Relaxed structures: F-43m BN(110) on Fm-3m Na2S(110)

9 cells of BN(110) on 3 of Na2S(110), with [1-14] along [1-1-2]; the film is strained by +3.5% and +3.5% in the plane and −0.6% along its normal. The learned potential PET-MAD placed the film on the substrate, for up to three pairs of terminations. DFT then relaxed up to 6 Å on each side of the interface, with the rest of the substrate held and the rest of the film rigid, and the same atoms of each slab alone.

The strained slab of F-43m BN(110) alone (99 B and 99 N atoms), relaxed in r2SCAN+rVV10:
198
Lattice="4.5791 6.4759 0 -9.1583 6.4759 0 0 0 25.6" pbc="T T F"
N 1.725 2.823 6.51
N -0.819 3.543 6.511
N -3.361 4.265 6.515
N -5.907 4.984 6.512
N 2.743 6.424 6.513
N 0.198 7.138 6.511
N -2.346 7.86 6.51
N -4.89 8.582 6.512
N -3.871 12.181 6.511
B 0.633 3.816 6.705
B -1.909 4.539 6.707
B -4.456 5.258 6.709
B -6.998 5.98 6.703
B 4.195 6.699 6.704
B 1.648 7.416 6.706
B -0.894 8.133 6.703
B -3.438 8.854 6.704
B -5.982 9.578 6.699
N -0.071 1.332 7.691
N -2.615 2.051 7.691
B -1.098 2.556 7.673
B -3.643 3.274 7.675
N 0.949 4.925 7.691
B 2.465 5.434 7.675
N -1.597 5.65 7.694
B -0.079 6.15 7.674
N -4.142 6.37 7.694
B -2.625 6.875 7.674
N -6.685 7.088 7.692
B -5.169 7.595 7.676
B -7.713 8.313 7.674
N -0.581 9.243 7.689
N -3.123 9.964 7.69
B -1.605 10.471 7.674
N -5.667 10.684 7.689
B -4.149 11.191 7.673
B -0.333 0.4 9.02
N 1.7 2.741 9.012
N -0.843 3.458 9.011
B 0.681 3.996 9.022
N -3.387 4.177 9.011
B -1.862 4.715 9.021
N -5.928 4.897 9.013
B -4.403 5.434 9.021
B -6.949 6.152 9.021
N 2.72 6.338 9.012
N 0.176 7.055 9.01
B 1.701 7.594 9.02
N -2.367 7.776 9.012
B -0.841 8.313 9.02
N -4.912 8.497 9.015
B -3.386 9.031 9.02
B -5.931 9.753 9.02
N -3.898 12.093 9.013
N -0.077 1.306 10.268
N -2.621 2.025 10.268
B -1.094 2.567 10.268
B -3.638 3.287 10.268
N 0.941 4.903 10.268
B 2.468 5.446 10.268
N -1.603 5.623 10.268
B -0.076 6.165 10.268
N -4.147 6.342 10.268
B -2.62 6.885 10.268
N -6.691 7.062 10.268
B -5.164 7.604 10.268
B -7.708 8.324 10.268
N -0.586 9.22 10.268
N -3.13 9.94 10.268
B -1.603 10.482 10.268
N -5.674 10.659 10.268
B -4.147 11.202 10.268
B -0.331 0.409 11.536
N 1.704 2.745 11.536
N -0.84 3.464 11.536
B 0.687 4.007 11.536
N -3.384 4.184 11.536
B -1.857 4.726 11.536
N -5.928 4.903 11.536
B -4.401 5.446 11.536
B -6.945 6.165 11.536
N 2.721 6.342 11.536
N 0.177 7.062 11.536
B 1.704 7.604 11.536
N -2.367 7.781 11.536
B -0.84 8.324 11.536
N -4.91 8.501 11.536
B -3.384 9.043 11.536
B -5.927 9.763 11.536
N -3.893 12.099 11.536
N -0.077 1.306 12.805
N -2.621 2.025 12.805
B -1.094 2.567 12.805
B -3.638 3.287 12.805
N 0.941 4.903 12.805
B 2.468 5.446 12.805
N -1.603 5.623 12.805
B -0.076 6.165 12.805
N -4.147 6.342 12.805
B -2.62 6.885 12.805
N -6.691 7.062 12.805
B -5.164 7.604 12.805
B -7.708 8.324 12.805
N -0.586 9.22 12.805
N -3.13 9.94 12.805
B -1.603 10.482 12.805
N -5.674 10.659 12.805
B -4.147 11.202 12.805
B -0.331 0.409 14.074
N 1.704 2.745 14.074
N -0.84 3.464 14.074
B 0.687 4.007 14.074
N -3.384 4.184 14.074
B -1.857 4.726 14.074
N -5.928 4.903 14.074
B -4.401 5.446 14.074
B -6.945 6.165 14.074
N 2.721 6.342 14.074
N 0.177 7.062 14.074
B 1.704 7.604 14.074
N -2.367 7.781 14.074
B -0.84 8.324 14.074
N -4.91 8.501 14.074
B -3.384 9.043 14.074
B -5.927 9.763 14.074
N -3.893 12.099 14.074
N -0.077 1.306 15.342
N -2.621 2.025 15.342
B -1.094 2.567 15.342
B -3.638 3.287 15.342
N 0.941 4.903 15.342
B 2.468 5.446 15.342
N -1.603 5.623 15.342
B -0.076 6.165 15.342
N -4.147 6.342 15.342
B -2.62 6.885 15.342
N -6.691 7.062 15.342
B -5.164 7.604 15.342
B -7.708 8.324 15.342
N -0.586 9.22 15.342
N -3.13 9.94 15.342
B -1.603 10.482 15.342
N -5.674 10.659 15.342
B -4.147 11.202 15.342
B -0.333 0.402 16.585
N 1.703 2.743 16.597
N -0.841 3.462 16.597
B 0.685 4 16.585
N -3.385 4.182 16.597
B -1.859 4.72 16.585
N -5.929 4.901 16.597
B -4.403 5.439 16.585
B -6.947 6.159 16.585
N 2.72 6.34 16.597
N 0.176 7.06 16.597
B 1.703 7.598 16.585
N -2.368 7.779 16.597
B -0.841 8.317 16.585
N -4.912 8.499 16.597
B -3.385 9.037 16.585
B -5.929 9.756 16.585
N -3.894 12.097 16.597
N -0.069 1.336 17.916
N -2.613 2.056 17.916
B -1.096 2.563 17.929
B -3.64 3.283 17.929
N 0.948 4.934 17.916
B 2.465 5.441 17.929
N -1.595 5.653 17.916
B -0.078 6.161 17.929
N -4.14 6.373 17.916
B -2.623 6.88 17.929
N -6.684 7.093 17.916
B -5.166 7.6 17.929
B -7.71 8.32 17.929
N -0.578 9.251 17.916
N -3.122 9.971 17.916
B -1.605 10.478 17.929
N -5.666 10.69 17.916
B -4.149 11.198 17.929
B 0.632 3.817 18.893
B -1.912 4.537 18.893
B -4.456 5.256 18.893
B -7 5.976 18.893
B 4.193 6.695 18.893
B 1.649 7.415 18.893
B -0.895 8.134 18.893
B -3.439 8.854 18.893
B -5.983 9.573 18.893
N 1.727 2.829 19.094
N -0.817 3.549 19.094
N -3.361 4.268 19.094
N -5.905 4.988 19.094
N 2.744 6.427 19.094
N 0.2 7.146 19.094
N -2.344 7.866 19.094
N -4.887 8.586 19.094
N -3.87 12.183 19.094
